Relaxed surfaces of CTi5N4 (I4/m)

Miller indices refer to the conventional cell with roughly a = 6.7 Å, c = 4.2 Å. A slab's termination, or an adsorbate's site, needn't be the most stable one. Unless it was free, the lattice is the bulk crystal's, which may come from another functional.

A (310) slab (5 C, 20 N and 25 Ti atoms), relaxed in r2SCAN:
50
Lattice="4.2432 0 0 2.1216 10.6366 0 0 0 23.2612" pbc="T T F"
C 4.243 2.126 7.29
N 4.243 6.392 7.344
N 2.122 8.487 7.339
N 2.122 4.281 7.366
N 4.243 10.62 7.361
Ti 4.243 0.028 7.479
Ti 2.122 2.132 7.479
Ti 4.243 4.236 7.491
Ti 2.122 6.367 7.506
Ti 4.243 8.514 7.473
N 4.243 0.009 9.494
N 2.122 2.127 9.496
Ti 4.243 2.112 9.487
N 4.243 4.248 9.489
Ti 2.122 4.254 9.541
N 2.122 6.376 9.502
Ti 4.243 6.407 9.499
Ti 2.122 8.52 9.519
C 4.243 8.512 9.49
Ti 4.243 10.613 9.517
N 4.243 2.125 11.624
Ti 2.122 2.152 11.631
C 2.122 4.255 11.631
Ti 4.243 4.255 11.631
Ti 2.122 6.357 11.631
N 4.243 6.384 11.637
N 2.122 8.511 11.632
Ti 4.243 8.493 11.61
N 4.243 10.635 11.629
Ti 4.243 0.016 11.651
Ti 2.122 4.256 13.72
Ti 2.122 8.532 13.744
Ti 4.243 10.626 13.742
N 2.122 2.134 13.759
Ti 4.243 2.102 13.762
N 4.243 4.261 13.772
N 2.122 6.383 13.766
Ti 4.243 6.397 13.775
N 4.243 8.5 13.767
C 2.122 10.634 13.771
Ti 2.122 2.142 15.755
Ti 4.243 4.273 15.77
Ti 2.122 6.378 15.782
Ti 4.243 8.481 15.782
Ti 2.122 10.632 15.788
N 2.122 0.022 15.922
N 4.243 2.117 15.917
N 2.122 4.228 15.895
N 2.122 8.525 15.9
C 4.243 6.383 15.971

A (001) slab (5 C, 20 N and 25 Ti atoms), relaxed in r2SCAN:
50
Lattice="6.7271 0 0 0 6.7271 0 0 0 23.1864" pbc="T T F"
C 0 0 7.266
N 2.688 1.348 7.323
N 5.379 2.688 7.323
N 1.348 4.039 7.323
N 4.039 5.379 7.323
Ti 3.364 3.364 7.439
Ti 4.715 0.662 7.46
Ti 0.662 2.012 7.46
Ti 6.065 4.715 7.46
Ti 2.012 6.065 7.46
Ti 0 0 9.479
N 4.71 0.67 9.461
Ti 2.702 1.362 9.481
N 0.67 2.017 9.461
Ti 5.365 2.702 9.481
C 3.364 3.364 9.454
Ti 1.362 4.025 9.481
N 6.057 4.71 9.461
Ti 4.025 5.365 9.481
N 2.017 6.057 9.461
C 0 0 11.593
Ti 4.726 0.654 11.593
N 2.688 1.346 11.593
Ti 0.654 2.001 11.593
N 5.382 2.688 11.593
Ti 3.364 3.364 11.593
N 1.346 4.039 11.593
Ti 6.074 4.726 11.593
N 4.039 5.382 11.593
Ti 2.001 6.074 11.593
Ti 0 0 13.707
N 4.71 0.67 13.725
Ti 2.702 1.362 13.705
N 0.67 2.017 13.725
Ti 5.365 2.702 13.705
C 3.364 3.364 13.732
Ti 1.362 4.025 13.705
N 6.057 4.71 13.725
Ti 4.025 5.365 13.705
N 2.017 6.057 13.725
Ti 4.715 0.662 15.726
Ti 0.662 2.012 15.726
Ti 3.364 3.364 15.748
Ti 6.065 4.715 15.726
Ti 2.012 6.065 15.726
C 0 0 15.92
N 2.688 1.348 15.863
N 5.379 2.688 15.863
N 1.348 4.039 15.863
N 4.039 5.379 15.863
